Relaxed structures: P6/mmm NbB2(11-20) on Pnma TiSi(001)

4 cells of NbB2(11-20) on 3 of TiSi(001), with [1-101] along [100]; the film is strained by +4.3% and −4.8% in the plane and +0.1% along its normal. The learned potential PET-MAD placed the film on the substrate, for up to three pairs of terminations. DFT then relaxed up to 6 Å on each side of the interface, with the rest of the substrate held and the rest of the film rigid, and the same atoms of each slab alone.

The interface (64 B, 32 Nb, 30 Si and 30 Ti atoms), relaxed in r2SCAN+rVV10:
156
Lattice="0 6.4998 0 -10.8808 0 0 0 0 38.4" pbc="T T F"
Si -8.162 0.216 7.384
Si -4.535 0.216 7.384
Si -0.908 0.216 7.384
Ti -9.977 1.908 7.482
Ti -6.35 1.908 7.482
Ti -2.723 1.908 7.482
Si -8.163 3.554 8.308
Si -4.536 3.554 8.308
Si -0.909 3.554 8.308
Ti -9.976 5.382 8.543
Ti -6.349 5.382 8.543
Ti -2.722 5.382 8.543
Ti -8.162 1.163 9.832
Ti -4.535 1.163 9.832
Ti -0.908 1.163 9.832
Si -9.975 2.981 9.866
Si -6.348 2.981 9.866
Si -2.721 2.981 9.866
Si -9.975 6.213 10.942
Si -6.348 6.213 10.942
Si -2.721 6.213 10.942
Ti -8.161 4.403 10.991
Ti -4.534 4.403 10.991
Ti -0.907 4.403 10.991
Ti -9.974 2.107 12.279
Ti -6.347 2.107 12.279
Ti -2.72 2.107 12.279
Si -8.161 0.286 12.362
Si -4.534 0.286 12.362
Si -0.907 0.286 12.362
Si -8.161 3.536 13.412
Si -4.534 3.536 13.412
Si -0.907 3.536 13.412
Ti -9.971 5.341 13.461
Ti -6.345 5.35 13.489
Ti -2.723 5.35 13.479
Ti -8.165 1.157 14.759
Ti -4.532 1.156 14.785
Ti -0.919 1.159 14.759
Si -9.982 2.97 14.847
Si -2.732 2.971 14.843
Si -6.347 2.961 14.897
Si -9.987 6.227 15.832
Si -2.729 6.225 15.881
Si -6.356 6.253 15.896
Ti -8.175 4.409 15.953
Ti -4.538 4.425 15.983
Ti -0.942 4.391 15.987
Ti -9.935 2.034 17.213
Ti -2.75 2.124 17.223
Si -0.959 0.325 17.343
Si -8.187 0.266 17.355
Si -4.485 0.321 17.38
Ti -6.348 2.094 17.4
Ti -10.167 5.218 18.18
Si -0.828 3.27 18.397
Si -8.229 3.546 18.439
Si -4.541 3.562 18.382
Ti -2.627 5.195 18.428
Ti -6.319 5.428 18.393
Nb -0.95 0.388 20.189
B -6.055 0.999 20.205
Nb -3.777 1.856 20.209
B -0.511 4.401 20.15
B -4.16 4.485 20.2
B -9.572 1.16 20.271
B -8.701 2.652 20.286
B -1.42 2.821 20.295
B -3.259 6.011 20.347
Nb -6.426 3.466 20.363
Nb -9.054 5.173 20.447
B -6.9 6.01 20.414
B -1.892 1.949 21.749
B -10.056 0.336 21.798
B -2.766 0.321 21.793
B -5.498 1.878 21.784
B -4.578 3.543 21.775
Nb -2.333 4.392 21.812
B -0.082 5.232 21.777
Nb -7.786 1.11 21.859
Nb -10.5 2.771 21.86
B -8.228 3.504 21.86
B -7.281 5.141 21.888
Nb -5.051 5.97 21.855
Nb -0.984 0.331 23.367
B -9.607 1.113 23.395
B -5.951 1.119 23.382
Nb -3.683 1.923 23.352
B -8.682 2.743 23.403
B -1.442 2.744 23.367
Nb -6.399 3.529 23.393
B -4.141 4.349 23.362
B -0.531 4.398 23.357
Nb -9.142 5.187 23.401
B -6.869 5.969 23.413
B -3.231 6.014 23.381
B -10.047 0.318 24.941
B -2.789 0.3 24.936
Nb -7.773 1.117 24.941
B -5.5 1.912 24.941
B -1.881 1.95 24.934
Nb -10.505 2.756 24.932
B -4.589 3.555 24.938
Nb -2.336 4.372 24.928
B -7.318 5.183 24.95
B -0.08 5.182 24.935
Nb -5.048 5.985 24.938
B -8.231 3.543 24.952
Nb -0.974 0.305 26.507
B -9.594 1.112 26.506
B -5.956 1.123 26.507
Nb -3.694 1.93 26.507
B -8.676 2.748 26.507
B -1.433 2.737 26.506
Nb -6.415 3.555 26.507
B -4.153 4.362 26.506
B -0.515 4.373 26.507
Nb -9.135 5.18 26.507
B -6.873 5.987 26.506
B -3.236 5.998 26.507
Nb -7.774 1.12 28.049
Nb -10.494 2.745 28.049
Nb -2.334 4.37 28.049
Nb -5.054 5.995 28.049
B -10.04 0.308 28.051
B -2.791 0.301 28.052
B -5.511 1.926 28.052
B -1.879 1.933 28.051
B -8.231 3.551 28.052
B -4.599 3.558 28.051
B -7.319 5.183 28.051
B -0.07 5.176 28.052
Nb -0.974 0.303 29.623
B -9.596 1.103 29.618
B -5.955 1.129 29.618
Nb -3.694 1.928 29.623
B -1.435 2.728 29.618
B -8.675 2.754 29.618
Nb -6.414 3.553 29.623
B -4.155 4.353 29.618
B -0.514 4.379 29.618
Nb -9.134 5.178 29.623
B -6.876 5.978 29.618
B -3.234 6.004 29.618
B -10.05 0.275 31.147
B -2.781 0.331 31.147
Nb -7.777 1.114 31.08
B -1.889 1.9 31.147
B -5.501 1.956 31.147
Nb -10.497 2.739 31.08
B -4.61 3.525 31.147
B -8.221 3.581 31.147
Nb -2.336 4.364 31.08
B -7.33 5.15 31.147
B -0.06 5.206 31.147
Nb -5.056 5.989 31.08

The strained slab of P6/mmm NbB2(11-20) alone (64 B and 32 Nb atoms), relaxed in r2SCAN+rVV10:
96
Lattice="0 6.4998 0 -10.8808 0 0 0 0 24" pbc="T T F"
B -5.995 1.091 6.545
B -9.604 1.166 6.545
B -8.715 2.715 6.545
B -1.443 2.791 6.545
B -0.554 4.34 6.545
B -4.163 4.416 6.545
B -6.884 6.041 6.545
B -3.275 5.965 6.545
Nb -0.999 0.316 6.613
Nb -3.719 1.941 6.613
Nb -6.439 3.566 6.613
Nb -9.159 5.191 6.613
B -10.057 0.323 8.075
B -2.822 0.309 8.075
Nb -7.799 1.128 8.092
B -5.542 1.934 8.075
B -1.896 1.948 8.075
Nb -10.52 2.753 8.092
B -8.262 3.559 8.075
B -4.616 3.573 8.075
Nb -2.359 4.378 8.092
B -7.336 5.198 8.075
B -0.101 5.184 8.075
Nb -5.079 6.003 8.092
Nb -0.999 0.316 9.644
B -9.619 1.116 9.648
B -5.979 1.141 9.648
Nb -3.719 1.941 9.644
B -1.458 2.741 9.648
B -8.7 2.766 9.648
Nb -6.439 3.566 9.644
B -4.179 4.366 9.648
B -0.539 4.391 9.648
Nb -9.159 5.191 9.644
B -6.899 5.99 9.648
B -3.259 6.016 9.648
B -10.063 0.33 11.209
B -2.816 0.302 11.209
Nb -7.799 1.129 11.194
B -5.536 1.927 11.209
B -1.902 1.955 11.209
Nb -10.519 2.754 11.194
B -8.256 3.552 11.209
B -4.622 3.58 11.209
Nb -2.359 4.379 11.194
B -7.342 5.205 11.209
B -0.096 5.177 11.209
Nb -5.079 6.004 11.194
Nb -0.999 0.316 12.774
B -9.618 1.123 12.773
B -5.981 1.134 12.774
Nb -3.719 1.941 12.774
B -1.458 2.748 12.773
B -8.701 2.759 12.774
Nb -6.439 3.566 12.774
B -4.178 4.373 12.773
B -0.54 4.384 12.774
Nb -9.159 5.191 12.774
B -6.898 5.997 12.773
B -3.26 6.009 12.774
B -10.064 0.319 14.318
B -2.815 0.311 14.319
Nb -7.799 1.131 14.316
B -5.535 1.936 14.319
B -1.904 1.944 14.318
Nb -10.519 2.755 14.316
B -8.256 3.561 14.319
B -4.624 3.569 14.318
Nb -2.358 4.38 14.316
B -7.344 5.193 14.318
B -0.095 5.186 14.319
Nb -5.079 6.005 14.316
Nb -0.999 0.314 15.891
B -9.621 1.113 15.885
B -5.979 1.14 15.885
Nb -3.719 1.939 15.891
B -1.46 2.738 15.885
B -8.7 2.765 15.885
Nb -6.439 3.563 15.891
B -4.18 4.363 15.885
B -0.539 4.389 15.885
Nb -9.159 5.189 15.891
B -6.9 5.988 15.885
B -3.259 6.014 15.885
Nb -7.801 1.125 17.347
Nb -10.522 2.75 17.347
Nb -2.361 4.375 17.347
Nb -5.081 6 17.347
B -10.075 0.286 17.414
B -2.805 0.341 17.414
B -1.914 1.911 17.414
B -5.526 1.966 17.414
B -4.634 3.536 17.414
B -8.246 3.591 17.414
B -7.354 5.161 17.414
B -0.085 5.216 17.414
